Relaxed structures: P63/mmc Cd(0001) on Fm-3m CdF2(111)

7 cells of Cd(0001) on 4 of CdF2(111), with [1-540] along [10-1]; the film is strained by −3.6% and −3.6% in the plane and +7.1% along its normal. The learned potential PET-MAD placed the film on the substrate, for up to three pairs of terminations. DFT then relaxed up to 6 Å on each side of the interface, with the rest of the substrate held and the rest of the film rigid, and the same atoms of each slab alone.

The interface (Cd59F48), relaxed in r2SCAN+rVV10:
107
Lattice="7.6063 0 0 -3.8031 6.5872 0 0 0 44.8" pbc="T T F"
F 0.002 0.004 6.521
F 3.805 0.004 6.521
F -1.9 3.297 6.521
F 1.903 3.297 6.521
Cd 1.905 1.1 7.299
Cd 5.708 1.1 7.299
Cd 0.004 4.394 7.299
Cd 3.807 4.394 7.299
F 0.002 2.197 8.095
F 3.805 2.197 8.095
F -1.899 5.491 8.095
F 1.904 5.491 8.095
F 1.903 1.099 9.638
F 5.706 1.099 9.638
F 0.001 4.393 9.638
F 3.804 4.393 9.638
Cd 0.001 2.196 10.401
Cd 3.804 2.196 10.401
Cd -1.901 5.489 10.401
Cd 1.902 5.489 10.401
F 0 0 11.183
F 3.803 0 11.183
F -1.902 3.293 11.183
F 1.901 3.293 11.183
F 0 2.196 12.722
F 3.803 2.196 12.722
F -1.902 5.489 12.722
F 1.902 5.489 12.722
Cd 0 0 13.499
Cd 3.803 0 13.499
Cd -1.902 3.294 13.499
Cd 1.902 3.294 13.499
F 1.902 1.098 14.275
F 5.705 1.098 14.275
F 0 4.391 14.275
F 3.803 4.391 14.275
F 0 0 15.828
F 3.803 0 15.828
F -1.902 3.294 15.828
F 1.902 3.294 15.828
Cd 1.902 1.098 16.604
Cd 5.705 1.098 16.604
Cd 0 4.391 16.604
Cd 3.803 4.391 16.604
F 0 2.196 17.38
F 3.803 2.196 17.38
F -1.902 5.489 17.38
F 1.902 5.489 17.38
F 1.905 1.099 18.947
F 5.703 1.099 18.946
F 0.001 4.391 18.947
F 3.804 4.389 18.947
Cd -0.001 2.199 19.703
Cd 3.804 2.196 19.713
Cd -1.897 5.49 19.701
Cd 1.901 5.486 19.702
F 0.001 0 20.487
F 3.811 0.005 20.507
F 1.903 3.287 20.509
F 5.7 3.297 20.508
F -0.009 2.193 22.055
F 3.804 2.197 22.088
F -1.898 5.502 22.05
F 1.913 5.482 22.053
Cd 0.002 0.001 22.784
Cd -1.889 3.294 22.824
Cd 1.899 3.306 22.826
Cd -0.004 6.578 22.822
F -0.002 4.393 23.643
F 1.877 1.117 23.652
F 5.704 1.062 23.653
F 3.839 4.411 23.656
Cd 1.12 1.268 26.05
Cd 5.982 0.333 26.055
Cd 4.36 5.01 26.068
Cd -1.067 3.138 26.416
Cd 1.65 4.088 26.398
Cd -0.528 5.968 26.415
Cd 3.822 2.201 26.49
Cd 0.009 4.41 29.178
Cd 2.732 5.358 29.211
Cd -2.17 6.297 29.238
Cd -0.534 1.581 29.262
Cd 2.179 2.527 29.335
Cd 4.361 0.641 29.372
Cd 4.9 3.477 29.359
Cd 5.962 0.339 32.202
Cd 1.072 1.28 32.202
Cd 3.788 2.221 32.202
Cd -1.101 3.162 32.202
Cd 1.615 4.103 32.202
Cd 4.332 5.044 32.202
Cd -0.558 5.985 32.202
Cd 4.333 0.647 35.169
Cd -0.557 1.588 35.169
Cd 2.159 2.529 35.169
Cd 4.876 3.47 35.169
Cd -0.014 4.411 35.169
Cd 2.703 5.352 35.169
Cd -2.187 6.293 35.169
Cd 5.963 0.338 38.136
Cd 1.073 1.279 38.136
Cd 3.79 2.22 38.136
Cd -1.1 3.161 38.136
Cd 1.616 4.102 38.136
Cd 4.333 5.043 38.136
Cd -0.557 5.984 38.136

The strained slab of P63/mmc Cd(0001) alone (Cd35), relaxed in r2SCAN+rVV10:
35
Lattice="7.6063 0 0 -3.8031 6.5872 0 0 0 25.6" pbc="T T F"
Cd 6.007 0.336 6.896
Cd 1.118 1.276 6.906
Cd -1.055 3.16 6.871
Cd 1.66 4.098 6.862
Cd 4.377 5.04 6.899
Cd -0.511 5.982 6.878
Cd 3.835 2.218 6.988
Cd -0.514 1.599 9.843
Cd 2.744 5.362 9.832
Cd -2.145 6.299 9.838
Cd 4.376 0.654 9.879
Cd 2.199 2.538 9.873
Cd 4.917 3.48 9.875
Cd 0.028 4.421 9.858
Cd 6.004 0.331 12.804
Cd 1.114 1.272 12.804
Cd 3.831 2.213 12.804
Cd -1.059 3.154 12.804
Cd 1.657 4.095 12.804
Cd 4.374 5.036 12.804
Cd -0.516 5.977 12.804
Cd 4.375 0.639 15.77
Cd -0.515 1.581 15.77
Cd 2.202 2.522 15.77
Cd 4.918 3.463 15.77
Cd 0.029 4.404 15.77
Cd 2.745 5.345 15.77
Cd -2.145 6.286 15.77
Cd 6.005 0.33 18.738
Cd 1.115 1.271 18.738
Cd 3.832 2.212 18.738
Cd -1.058 3.153 18.738
Cd 1.659 4.094 18.738
Cd 4.375 5.035 18.738
Cd -0.515 5.976 18.738
